Relaxed surfaces of Cu3Ga (Pmmn)

Miller indices refer to the conventional cell with roughly a = 4.2 Å, b = 5.2 Å, c = 4.5 Å. A slab's termination, or an adsorbate's site, needn't be the most stable one. Unless it was free, the lattice is the bulk crystal's, which may come from another functional.

A (001) slab (18 Cu and 6 Ga atoms), relaxed in r2SCAN:
24
Lattice="4.1923 0 0 0 5.191 0 0 0 26.0065" pbc="T T F"
Ga 1.048 1.298 7.131
Cu 1.048 3.893 7.196
Cu 3.144 0.019 7.756
Cu 3.144 2.577 7.756
Cu 1.048 0.002 9.332
Cu 1.048 2.593 9.332
Cu 3.144 1.298 10.007
Ga 3.144 3.893 9.993
Cu 1.048 3.893 11.535
Ga 1.048 1.298 11.556
Cu 3.144 0.009 12.25
Cu 3.144 2.587 12.25
Cu 1.048 2.604 13.757
Cu 1.048 5.182 13.757
Cu 3.144 1.298 14.472
Ga 3.144 3.893 14.45
Ga 1.048 1.298 16.014
Cu 1.048 3.893 16
Cu 3.144 2.598 16.674
Cu 3.144 5.189 16.674
Cu 1.048 2.614 18.25
Cu 1.048 5.172 18.25
Cu 3.144 1.298 18.81
Ga 3.144 3.893 18.876

A (001) slab (18 Cu and 6 Ga atoms), relaxed in r2SCAN:
24
Lattice="4.1923 0 0 0 5.191 0 0 0 26.0233" pbc="T T F"
Cu 1.048 0.012 7.203
Cu 1.048 2.584 7.203
Ga 3.144 3.893 7.582
Cu 3.144 1.298 7.748
Ga 1.048 1.298 9.338
Cu 1.048 3.893 9.355
Cu 3.144 2.602 10.018
Cu 3.144 5.185 10.018
Cu 1.048 0.001 11.534
Cu 1.048 2.594 11.534
Ga 3.144 3.893 12.238
Cu 3.144 1.298 12.252
Ga 1.048 1.298 13.786
Cu 1.048 3.893 13.771
Cu 3.144 2.597 14.489
Cu 3.144 5.19 14.489
Cu 1.048 0.006 16.006
Cu 1.048 2.589 16.006
Cu 3.144 1.298 16.668
Ga 3.144 3.893 16.685
Cu 1.048 3.893 18.275
Ga 1.048 1.298 18.441
Cu 3.144 2.607 18.82
Cu 3.144 5.179 18.82

A (100) slab (18 Cu and 6 Ga atoms), relaxed in r2SCAN:
24
Lattice="4.4586 0 0 0 5.191 0 0 0 24.6208" pbc="T T F"
Ga 3.709 1.298 6.91
Cu 1.473 0.013 7.091
Cu 1.473 2.583 7.091
Cu 3.701 3.893 7.087
Cu 2.974 0.017 9.156
Cu 0.742 1.298 9.194
Cu 2.974 2.578 9.156
Ga 0.762 3.893 9.156
Ga 3.696 1.298 11.265
Cu 1.486 2.601 11.261
Cu 3.7 3.893 11.257
Cu 1.486 5.186 11.261
Cu 2.972 0.005 13.359
Cu 0.759 1.298 13.364
Cu 2.972 2.59 13.359
Ga 0.762 3.893 13.355
Cu 3.716 3.893 15.427
Ga 3.696 1.298 15.465
Cu 1.484 2.613 15.464
Cu 1.484 5.174 15.464
Cu 0.758 1.298 17.534
Cu 2.986 2.608 17.529
Cu 2.986 5.178 17.529
Ga 0.75 3.893 17.711

A (021) slab (30 Cu and 10 Ga atoms), relaxed in r2SCAN:
40
Lattice="4.1923 0 0 0 10.3181 0 0 0 23.8805" pbc="T T F"
Ga 3.144 1.31 7.15
Cu 3.144 3.862 7.227
Cu 3.144 6.434 7.213
Cu 3.144 9.061 7.247
Ga 1.048 7.766 7.605
Cu 1.048 0.02 7.778
Cu 1.048 2.597 7.805
Cu 1.048 5.163 7.797
Ga 3.144 5.151 9.339
Cu 3.144 0.003 9.383
Cu 3.144 2.584 9.416
Cu 3.144 7.747 9.361
Cu 1.048 6.476 10.049
Cu 1.048 9.009 10.027
Ga 1.048 1.302 10.052
Cu 1.048 3.881 10.076
Cu 3.144 1.285 11.598
Cu 3.144 3.873 11.596
Cu 3.144 6.44 11.577
Ga 3.144 8.989 11.561
Cu 1.048 2.568 12.282
Ga 1.048 5.182 12.32
Cu 1.048 7.731 12.303
Cu 1.048 10.298 12.284
Ga 3.144 2.551 13.829
Cu 3.144 7.695 13.832
Cu 3.144 10.29 13.805
Cu 3.144 5.162 13.854
Cu 1.048 1.269 14.465
Cu 1.048 3.85 14.497
Cu 1.048 6.424 14.52
Ga 1.048 9.02 14.542
Cu 3.144 1.257 16.076
Cu 3.144 3.834 16.103
Cu 3.144 9.008 16.083
Ga 3.144 6.405 16.276
Cu 1.048 5.111 16.633
Ga 1.048 2.543 16.731
Cu 1.048 7.737 16.667
Cu 1.048 10.31 16.654

A (102) slab (36 Cu and 12 Ga atoms), relaxed in r2SCAN:
48
Lattice="5.191 0 0 0 9.4964 0 0 0 24.3454" pbc="T T F"
Cu 3.893 8.948 7.137
Ga 1.298 9.032 7.066
Cu 2.602 4.223 7.201
Cu 5.185 4.223 7.201
Ga 3.893 6.36 7.341
Cu 2.623 1.629 7.448
Cu 5.164 1.629 7.448
Cu 1.298 6.406 7.416
Ga 1.298 3.1 9.017
Cu 3.893 3.136 9.049
Cu 0 7.874 9.03
Cu 2.595 7.874 9.03
Ga 3.893 0.563 9.423
Cu 2.596 5.35 9.427
Cu 5.19 5.35 9.427
Cu 1.298 0.567 9.472
Cu 2.607 2.086 11.029
Cu 5.18 2.086 11.029
Cu 3.893 6.845 11.001
Ga 1.298 6.856 11.006
Cu 1.298 4.265 11.338
Ga 3.893 4.266 11.387
Cu 2.598 9.02 11.375
Cu 5.188 9.02 11.375
Ga 1.298 1.043 12.959
Cu 3.893 1.045 13.007
Cu 0.003 5.786 12.97
Cu 2.593 5.786 12.97
Cu 0.011 3.224 13.316
Cu 2.584 3.224 13.316
Cu 1.298 7.961 13.344
Ga 3.893 7.95 13.339
Ga 1.298 4.747 14.922
Cu 3.893 4.743 14.874
Cu 0.001 9.456 14.919
Cu 2.595 9.456 14.919
Cu 1.298 2.173 15.296
Ga 3.893 2.21 15.328
Cu 0 6.932 15.315
Cu 2.596 6.932 15.315
Cu 0.027 3.681 16.898
Cu 2.568 3.681 16.898
Cu 3.893 8.4 16.93
Ga 1.298 8.446 17.005
Cu 0.006 1.086 17.145
Cu 2.589 1.086 17.145
Cu 1.298 5.858 17.209
Ga 3.893 5.774 17.279
